Relaxed structures: P63/mmc Ru(0001) on P4132 Mo3Al2C(100)

15 cells of Ru(0001) on 2 of Mo3Al2C(100), with [7-5-20] along [011]; the film is strained by +1.5% and −2.4% in the plane and +0.4% along its normal. The learned potential PET-MAD placed the film on the substrate, for up to three pairs of terminations. DFT then relaxed up to 6 Å on each side of the interface, with the rest of the substrate held and the rest of the film rigid, and the same atoms of each slab alone.

The interface (Al28C14Mo42Ru90), relaxed in r2SCAN+rVV10:
174
Lattice="6.8465 6.8465 0 -6.8465 6.8465 0 0 0 38.4" pbc="T T F"
Al -4.558 8.708 7.379
Al 2.289 8.708 7.379
Mo -0.108 0.859 7.722
Mo -0.108 7.706 7.722
Al -2.196 5.839 8.07
Al 4.651 5.839 8.07
Mo 0.247 4.286 8.215
Mo 0.247 11.133 8.215
C -0.898 2.663 8.482
C -0.898 9.51 8.482
Al -3.87 3.885 8.87
Al 2.976 3.885 8.87
Mo -4.861 6.47 8.863
Mo 1.985 6.47 8.863
Mo -2.452 8.302 9.19
Mo 4.394 8.302 9.19
Mo 0.742 2.014 9.86
Mo 0.742 8.86 9.86
Al -0.499 6.327 9.959
Al -0.498 13.174 9.959
Mo -1.381 3.733 10.339
C -4.279 7.78 10.304
C 2.567 7.78 10.304
Mo -1.381 10.579 10.339
Al 1.282 4.637 10.731
Al 1.282 11.483 10.731
Mo -3.067 6.05 10.896
Mo 3.779 6.05 10.896
Mo -3.746 9.4 11.511
Mo 3.1 9.4 11.511
Al -1.242 1.244 11.664
Al -1.242 8.091 11.664
C -2.588 4.28 12.021
C 4.258 4.28 12.021
Mo -5.462 7.167 12.043
Mo 1.384 7.167 12.043
Al 0.454 2.965 12.457
Al 0.454 9.811 12.457
Mo -0.892 5.47 12.602
Mo -0.892 12.317 12.602
Mo -4.279 4.803 13.22
Mo 2.567 4.803 13.22
Al -2.966 7.304 13.346
Al 3.881 7.304 13.346
C -5.973 5.994 13.743
C 0.84 5.99 13.723
Mo -2.046 3.119 13.777
Mo -2.055 9.985 13.787
Al 2.228 2.228 14.162
Al 2.198 9.058 14.155
Mo -0.334 0.824 14.268
Mo -0.336 7.701 14.281
Mo 0.298 4.275 14.887
Mo 0.315 11.121 14.922
Al -2.24 5.577 15.098
Al 4.633 5.601 15.107
Mo 2.06 6.614 15.335
C -0.806 2.542 15.427
Mo -4.804 6.58 15.433
C -0.86 9.435 15.444
Al 2.767 4.062 16.002
Mo -2.529 8.198 15.976
Mo 4.317 8.225 15.955
Al 2.806 10.806 15.965
Mo 0.96 2.034 16.531
Mo 0.839 8.87 16.631
Al -0.461 6.24 16.754
Al -0.394 13.106 16.802
Mo -1.466 3.684 17.081
C 2.58 7.687 17.079
Mo -1.534 10.645 17.066
C -4.071 7.711 17.172
Mo -3.168 5.747 17.838
Mo 3.83 6.11 17.779
Al 1.129 11.201 18.062
Mo 3.158 9.336 18.247
Al 0.937 4.22 18.26
Mo -3.709 9.53 18.279
Al -0.983 1.36 18.412
Al -1.234 8.227 18.381
Mo 1.282 6.946 18.532
Mo -5.363 7.049 18.553
C -2.311 4.1 19.013
C 4.446 4.5 18.984
Ru -0.692 12.378 19.463
Ru -0.79 3.282 20.215
Ru -3.41 7.753 20.347
Ru 3.241 5.468 20.377
Ru -2.088 10.007 20.43
Ru 0.625 10.022 20.428
Ru 1.882 3.149 20.506
Ru 0.625 5.444 20.542
Ru -4.894 5.459 20.502
Ru -2.213 5.495 20.523
Ru 4.612 7.705 20.471
Ru 0.427 0.936 20.604
Ru -0.717 7.7 20.625
Ru 2.027 7.846 20.61
Ru 3.376 10.063 20.615
Ru -3.506 9.286 22.548
Ru 0.541 11.586 22.542
Ru -2.116 2.433 22.606
Ru 0.568 2.466 22.647
Ru -0.792 4.727 22.618
Ru 1.957 4.705 22.601
Ru 4.726 4.74 22.565
Ru -3.49 4.765 22.649
Ru -4.867 7.03 22.558
Ru -2.154 7.035 22.639
Ru 3.344 6.982 22.614
Ru 6.004 6.962 22.615
Ru -0.743 9.312 22.607
Ru 0.602 6.999 22.678
Ru 1.933 9.338 22.651
Ru 0.591 0.909 24.737
Ru -0.778 3.191 24.727
Ru 1.962 3.18 24.743
Ru -4.906 5.48 24.707
Ru -2.135 5.486 24.75
Ru 0.598 5.457 24.737
Ru 3.332 5.462 24.73
Ru 4.7 7.749 24.748
Ru -3.519 7.758 24.717
Ru 1.981 7.762 24.731
Ru -2.147 10.043 24.706
Ru 3.342 10.043 24.728
Ru -0.773 12.312 24.721
Ru -0.778 7.764 24.751
Ru 0.588 10.055 24.754
Ru -2.146 2.453 26.877
Ru 0.593 2.453 26.877
Ru -3.515 4.735 26.877
Ru -0.777 4.735 26.877
Ru 1.962 4.735 26.877
Ru 4.701 4.735 26.877
Ru -4.885 7.017 26.877
Ru -2.146 7.017 26.877
Ru 0.593 7.017 26.877
Ru 3.331 7.017 26.877
Ru 6.07 7.017 26.877
Ru -3.515 9.299 26.877
Ru -0.777 9.299 26.877
Ru 1.962 9.299 26.877
Ru 0.593 11.581 26.877
Ru 0.592 0.916 29.032
Ru -0.778 3.198 29.032
Ru 1.961 3.198 29.032
Ru -4.886 5.48 29.032
Ru -2.147 5.48 29.032
Ru 0.592 5.48 29.032
Ru 3.33 5.48 29.032
Ru -3.516 7.763 29.032
Ru -0.778 7.763 29.032
Ru 1.961 7.763 29.032
Ru 4.699 7.763 29.032
Ru -2.147 10.045 29.032
Ru 0.591 10.045 29.032
Ru 3.33 10.045 29.032
Ru -0.778 12.327 29.032
Ru -2.148 2.46 31.092
Ru 0.59 2.46 31.092
Ru -3.518 4.742 31.092
Ru -0.779 4.742 31.092
Ru 1.96 4.742 31.092
Ru 4.698 4.742 31.092
Ru -4.887 7.024 31.092
Ru -2.148 7.024 31.092
Ru 0.59 7.024 31.092
Ru 3.329 7.024 31.092
Ru 6.067 7.024 31.092
Ru -3.518 9.306 31.092
Ru -0.779 9.306 31.092
Ru 1.96 9.306 31.092
Ru 0.59 11.588 31.092

The strained slab of P63/mmc Ru(0001) alone (Ru90), relaxed in r2SCAN+rVV10:
90
Lattice="6.8465 6.8465 0 -6.8465 6.8465 0 0 0 24" pbc="T T F"
Ru 0.623 0.909 6.723
Ru -0.746 3.191 6.723
Ru 1.992 3.191 6.723
Ru -4.854 5.473 6.723
Ru -2.116 5.473 6.723
Ru 0.623 5.473 6.723
Ru 3.362 5.473 6.723
Ru -3.485 7.755 6.723
Ru -0.746 7.755 6.723
Ru 1.992 7.755 6.723
Ru 4.731 7.755 6.723
Ru -2.116 10.037 6.723
Ru 0.623 10.037 6.723
Ru 3.362 10.037 6.723
Ru -0.746 12.32 6.723
Ru -2.115 2.455 8.775
Ru 0.623 2.455 8.775
Ru -3.485 4.737 8.775
Ru -0.746 4.737 8.775
Ru 1.992 4.737 8.775
Ru 4.731 4.737 8.775
Ru -4.854 7.019 8.775
Ru -2.115 7.019 8.775
Ru 0.623 7.019 8.775
Ru 3.362 7.019 8.775
Ru 6.1 7.019 8.775
Ru -3.485 9.301 8.775
Ru -0.746 9.301 8.775
Ru 1.992 9.301 8.775
Ru 0.623 11.583 8.775
Ru 0.623 0.912 10.907
Ru -0.746 3.194 10.907
Ru 1.993 3.194 10.907
Ru -4.854 5.476 10.907
Ru -2.115 5.476 10.907
Ru 0.623 5.476 10.907
Ru 3.362 5.476 10.907
Ru -3.485 7.758 10.907
Ru -0.746 7.758 10.907
Ru 1.993 7.758 10.907
Ru 4.731 7.758 10.907
Ru -2.115 10.04 10.907
Ru 0.623 10.04 10.907
Ru 3.362 10.04 10.907
Ru -0.746 12.323 10.907
Ru -2.115 2.458 13.06
Ru 0.623 2.458 13.06
Ru -3.485 4.74 13.06
Ru -0.746 4.74 13.06
Ru 1.992 4.74 13.06
Ru 4.731 4.74 13.06
Ru -4.854 7.022 13.06
Ru -2.115 7.022 13.06
Ru 0.623 7.022 13.06
Ru 3.362 7.022 13.06
Ru 6.1 7.022 13.06
Ru -3.485 9.305 13.06
Ru -0.746 9.305 13.06
Ru 1.993 9.305 13.06
Ru 0.623 11.587 13.06
Ru 0.622 0.921 15.215
Ru -0.747 3.204 15.215
Ru 1.991 3.204 15.215
Ru -4.855 5.486 15.215
Ru -2.117 5.486 15.215
Ru 0.622 5.486 15.215
Ru 3.361 5.486 15.215
Ru -3.486 7.768 15.215
Ru -0.747 7.768 15.215
Ru 1.991 7.768 15.215
Ru 4.73 7.768 15.215
Ru 0.622 10.05 15.215
Ru 3.361 10.05 15.215
Ru -2.117 10.05 15.215
Ru -0.747 12.332 15.215
Ru -2.118 2.465 17.276
Ru 0.621 2.465 17.276
Ru -3.487 4.747 17.276
Ru -0.749 4.747 17.276
Ru 1.99 4.747 17.276
Ru 4.729 4.747 17.276
Ru -4.856 7.029 17.276
Ru -2.118 7.029 17.276
Ru 0.621 7.029 17.276
Ru 3.359 7.029 17.276
Ru 6.098 7.029 17.276
Ru -3.487 9.312 17.276
Ru -0.749 9.312 17.276
Ru 1.99 9.312 17.276
Ru 0.621 11.594 17.276

The interface (Al28C14Mo42Ru90), relaxed in r2SCAN+rVV10:
174
Lattice="6.8465 6.8465 0 -6.8465 6.8465 0 0 0 38.4" pbc="T T F"
Al -1.154 1.255 7.556
Al -1.154 8.102 7.556
Mo -3.599 9.397 7.593
Mo 3.247 9.397 7.593
C -2.531 4.152 7.893
C -2.531 10.998 7.893
Al 0.597 3.223 8.151
Al 0.597 10.07 8.151
Mo -5.477 7.345 8.279
Mo 1.369 7.345 8.279
Mo -1.136 5.453 8.508
Mo -1.136 12.3 8.508
Mo -4.137 4.857 9.097
Mo 2.709 4.857 9.097
Al -2.96 7.337 9.207
Al 3.886 7.337 9.207
C 0.84 5.828 9.437
C 0.84 12.675 9.437
Mo -1.988 3.08 9.743
Mo -1.988 9.926 9.743
Al 2.159 2.248 10.059
Al 2.159 9.094 10.059
Mo -0.325 0.754 10.22
Mo -0.325 7.6 10.22
Mo 0.316 4.384 10.805
Mo 0.316 11.23 10.805
Al -2.194 5.634 10.945
Al 4.653 5.633 10.945
C -0.753 2.552 11.315
Mo -4.821 6.55 11.334
Mo 2.025 6.55 11.334
C -0.753 9.398 11.315
Al -3.876 3.92 11.74
Al 2.97 3.92 11.74
Mo -2.542 8.243 11.908
Mo 4.305 8.243 11.908
Mo 0.875 2.062 12.521
Mo 0.875 8.909 12.521
Al -0.457 6.389 12.639
Al 6.389 6.389 12.639
Mo -1.38 3.755 13.038
C -4.279 7.702 13.038
C 2.567 7.702 13.038
Mo -1.38 10.602 13.038
Al 1.23 4.672 13.412
Al 1.256 11.534 13.449
Mo -3.056 6.04 13.576
Mo 3.809 6.043 13.574
Mo -3.722 9.448 14.207
Mo 3.107 9.434 14.201
Al -1.188 1.242 14.398
Al -1.179 8.11 14.378
C -2.602 4.376 14.761
C 4.279 4.42 14.769
Mo 1.418 7.145 14.772
Mo -5.413 7.173 14.826
Al 0.505 2.959 15.157
Al 0.536 9.808 15.171
Mo -0.738 5.419 15.289
Mo -0.66 12.269 15.315
Mo 2.405 4.785 15.8
Mo -4.409 4.807 15.917
Al -2.872 7.264 16.038
Al 3.997 7.145 16.056
Mo -1.972 3.147 16.308
Mo -1.921 10.057 16.305
C 0.747 5.936 16.581
C 0.737 12.829 16.738
Al 2.245 2.249 16.822
Al 2.272 8.957 16.784
Mo -0.158 7.837 17.044
Mo -0.078 1.132 17.137
Mo 0.388 4.065 17.78
Mo 0.505 10.828 17.828
Al -1.909 5.74 17.995
Mo 2.08 6.548 18.007
Mo -4.629 6.662 18.017
Al 5.436 5.782 18.052
C -1.048 2.672 18.243
C -0.893 9.463 18.173
Al -3.697 3.87 18.344
Al 3.146 4.16 18.273
Mo 4.239 8.156 18.435
Mo -2.616 8.463 18.408
Ru 1.611 2.155 19.632
Ru -0.651 6.256 20.143
Ru -0.606 0.728 20.201
Ru -0.696 3.421 20.174
Ru 1.553 4.841 20.209
Ru 3.88 6.099 20.193
Ru -0.648 9.022 20.183
Ru -5.274 6.162 20.304
Ru 1.65 7.64 20.274
Ru 1.583 10.357 20.337
Ru -0.679 11.688 20.331
Ru -2.932 4.918 20.377
Ru -2.966 10.283 20.439
Ru -3.058 7.521 20.497
Ru 3.833 9.131 20.472
Ru 0.097 2.112 22.27
Ru 0.073 4.87 22.344
Ru 2.355 6.241 22.326
Ru 2.305 3.475 22.392
Ru -4.504 4.857 22.428
Ru 4.613 4.864 22.437
Ru 0.059 7.593 22.368
Ru 4.634 7.581 22.38
Ru 0.051 10.32 22.418
Ru 0.031 13.081 22.388
Ru -2.175 3.53 22.469
Ru -2.162 6.213 22.466
Ru -4.563 7.587 22.455
Ru -2.203 8.957 22.454
Ru 2.317 8.967 22.462
Ru -0.675 0.764 24.515
Ru 1.589 2.126 24.512
Ru -0.651 3.484 24.527
Ru 1.608 4.864 24.506
Ru -5.257 6.219 24.534
Ru -0.657 6.231 24.548
Ru 3.882 6.232 24.515
Ru -2.963 7.591 24.542
Ru 1.604 7.583 24.532
Ru -0.662 8.95 24.536
Ru 3.893 8.972 24.528
Ru -2.969 10.343 24.543
Ru 1.596 10.345 24.536
Ru -0.685 11.706 24.547
Ru -2.957 4.862 24.552
Ru 0.058 2.119 26.68
Ru -2.224 3.489 26.68
Ru 2.34 3.489 26.68
Ru -4.507 4.858 26.68
Ru 0.058 4.858 26.68
Ru 4.622 4.858 26.68
Ru -2.224 6.227 26.68
Ru 2.34 6.227 26.68
Ru -4.507 7.597 26.68
Ru 0.058 7.597 26.68
Ru 4.622 7.597 26.68
Ru -2.224 8.966 26.68
Ru 2.34 8.966 26.68
Ru 0.058 10.335 26.68
Ru 0.058 13.074 26.68
Ru -0.688 0.749 28.834
Ru 1.594 2.118 28.834
Ru -0.688 3.488 28.834
Ru -2.97 4.857 28.834
Ru 1.594 4.857 28.834
Ru -5.252 6.226 28.834
Ru -0.688 6.226 28.834
Ru 3.876 6.226 28.834
Ru -2.97 7.595 28.834
Ru 1.594 7.595 28.834
Ru -0.688 8.965 28.834
Ru 3.876 8.965 28.834
Ru -2.97 10.334 28.834
Ru 1.594 10.334 28.834
Ru -0.688 11.703 28.834
Ru 0.051 2.117 30.895
Ru -2.232 3.486 30.895
Ru 2.333 3.486 30.895
Ru -4.514 4.856 30.895
Ru 0.051 4.856 30.895
Ru 4.615 4.856 30.895
Ru -2.232 6.225 30.895
Ru 2.333 6.225 30.895
Ru -4.514 7.594 30.895
Ru 0.051 7.594 30.895
Ru 4.615 7.594 30.895
Ru -2.232 8.963 30.895
Ru 2.333 8.963 30.895
Ru 0.051 10.333 30.895
Ru 0.051 13.071 30.895

The interface (Al28C14Mo42Ru90), relaxed in r2SCAN+rVV10:
174
Lattice="6.8465 6.8465 0 -6.8465 6.8465 0 0 0 38.4" pbc="T T F"
C -2.516 4.23 7.475
C -2.516 11.076 7.475
Al 0.252 2.833 7.662
Mo -5.347 7.235 7.685
Mo 1.5 7.235 7.685
Al 0.253 9.68 7.662
Mo -0.959 5.295 7.936
Mo -0.959 12.141 7.936
Mo -4.115 4.867 8.436
Mo 2.732 4.867 8.436
Al -2.817 7.405 8.498
Al 4.029 7.405 8.498
C 0.856 5.922 8.966
C 0.856 12.769 8.966
Mo -2.055 3.133 9.235
Mo -2.055 9.979 9.235
Al 2.182 2.234 9.375
Al 2.182 9.081 9.375
Mo -0.325 0.841 9.543
Mo -0.325 7.688 9.543
Mo 0.34 4.337 10.186
Mo 0.34 11.183 10.186
Al -2.197 5.667 10.329
Al 4.65 5.667 10.329
Mo -4.811 6.544 10.716
Mo 2.036 6.544 10.716
C -0.783 2.545 10.765
C -0.783 9.392 10.765
Al -3.89 3.916 11.118
Al 2.956 3.916 11.118
Mo -2.564 8.207 11.306
Mo 4.283 8.207 11.306
Mo 0.88 2.046 11.911
Mo 0.88 8.893 11.911
Al -0.453 6.389 12.038
Al -0.453 13.235 12.038
Mo -1.38 3.761 12.419
C -4.281 7.689 12.439
C 2.566 7.689 12.439
Mo -1.38 10.608 12.419
Al 1.254 4.678 12.824
Al 1.254 11.524 12.824
Mo -3.091 5.991 12.95
Mo 3.755 5.991 12.95
Mo 3.096 9.449 13.61
Mo -3.767 9.47 13.579
Al -1.243 8.103 13.713
Al -1.24 1.251 13.754
Mo 1.408 7.15 14.139
C -2.555 4.324 14.182
C 4.277 4.356 14.158
Mo -5.437 7.186 14.16
Al 0.477 9.808 14.501
Al 0.493 2.956 14.561
Mo -0.749 5.417 14.654
Mo -0.791 12.32 14.686
Mo -4.382 4.803 15.325
Mo 2.513 4.795 15.367
Al -2.908 7.283 15.451
Al 3.904 7.255 15.49
Mo -2.015 9.934 15.735
Mo -2.001 3.071 15.799
C -5.997 6.075 15.937
C 0.845 5.984 15.974
Mo -0.293 7.779 16.234
Al -4.543 9.073 16.228
Al 2.215 9.059 16.221
Mo -0.364 0.958 16.381
Mo 0.264 11.072 17
Mo 0.237 4.128 17.131
Al -2.226 5.442 17.122
Al 4.615 5.558 17.345
Mo -4.645 6.572 17.511
C -0.998 9.481 17.478
Mo 2.108 6.51 17.592
C -1.038 2.589 17.801
Mo -2.504 8.236 18.129
Mo 4.035 8.31 18.093
Al 2.718 10.822 18.14
Al 2.807 3.854 18.267
Mo 1.015 1.857 18.438
Al -0.41 6.409 18.497
Mo 0.716 8.823 18.458
Al -0.193 13.194 18.601
Ru -2.572 5.454 19.715
Ru -1.032 3.045 19.817
Ru -5.207 5.354 20.255
Ru 3.024 5.38 20.316
Ru -3.882 7.622 20.322
Ru 0.287 5.25 20.431
Ru 1.734 7.549 20.378
Ru 4.425 7.604 20.413
Ru -1.137 7.691 20.445
Ru -2.499 9.892 20.389
Ru 3.044 9.88 20.381
Ru 1.618 3.081 20.532
Ru 0.268 9.99 20.511
Ru -1.186 12.106 20.482
Ru 0.222 0.833 20.595
Ru -2.426 3.818 22.429
Ru -3.827 6.056 22.397
Ru -1.115 6.054 22.447
Ru -1.158 1.547 22.549
Ru 0.227 3.787 22.547
Ru 3.041 3.805 22.544
Ru 1.653 6.064 22.491
Ru 4.37 6.068 22.523
Ru -2.511 8.352 22.499
Ru 0.292 8.355 22.503
Ru 3.018 8.354 22.488
Ru 1.674 10.653 22.501
Ru 0.27 12.871 22.516
Ru -5.184 8.351 22.556
Ru -1.134 10.6 22.581
Ru 0.262 0.761 24.632
Ru 1.642 3.049 24.641
Ru -1.115 3.064 24.625
Ru -5.183 5.332 24.614
Ru -2.475 5.332 24.589
Ru 0.268 5.336 24.632
Ru 3.003 5.334 24.63
Ru -3.832 7.588 24.631
Ru -1.101 7.604 24.617
Ru 1.644 7.605 24.623
Ru 4.376 7.606 24.64
Ru -2.48 9.877 24.647
Ru 0.288 9.893 24.631
Ru 3.025 9.897 24.626
Ru -1.1 12.175 24.632
Ru -1.097 1.5 26.775
Ru -2.466 3.782 26.775
Ru 0.272 3.782 26.775
Ru 3.011 3.782 26.775
Ru -3.835 6.064 26.775
Ru -1.097 6.064 26.775
Ru 1.642 6.064 26.775
Ru 4.38 6.064 26.775
Ru -5.205 8.347 26.775
Ru -2.466 8.347 26.775
Ru 0.273 8.347 26.775
Ru 3.011 8.347 26.775
Ru -1.097 10.629 26.775
Ru 1.642 10.629 26.775
Ru 0.272 12.911 26.775
Ru 0.271 0.754 28.93
Ru -1.098 3.037 28.93
Ru 1.64 3.037 28.93
Ru -5.206 5.319 28.93
Ru -2.467 5.319 28.93
Ru 0.271 5.319 28.93
Ru 3.01 5.319 28.93
Ru -3.837 7.601 28.93
Ru -1.098 7.601 28.93
Ru 1.641 7.601 28.93
Ru 4.379 7.601 28.93
Ru -2.467 9.883 28.93
Ru 0.271 9.883 28.93
Ru 3.01 9.883 28.93
Ru -1.098 12.165 28.93
Ru -1.099 1.493 30.991
Ru -2.469 3.775 30.991
Ru 0.27 3.775 30.991
Ru 3.009 3.775 30.991
Ru -3.838 6.057 30.991
Ru -1.099 6.057 30.991
Ru 1.639 6.057 30.991
Ru 4.378 6.057 30.991
Ru -5.207 8.34 30.991
Ru -2.469 8.339 30.991
Ru 0.27 8.339 30.991
Ru 3.009 8.339 30.991
Ru -1.099 10.622 30.991
Ru 1.639 10.622 30.991
Ru 0.27 12.904 30.991
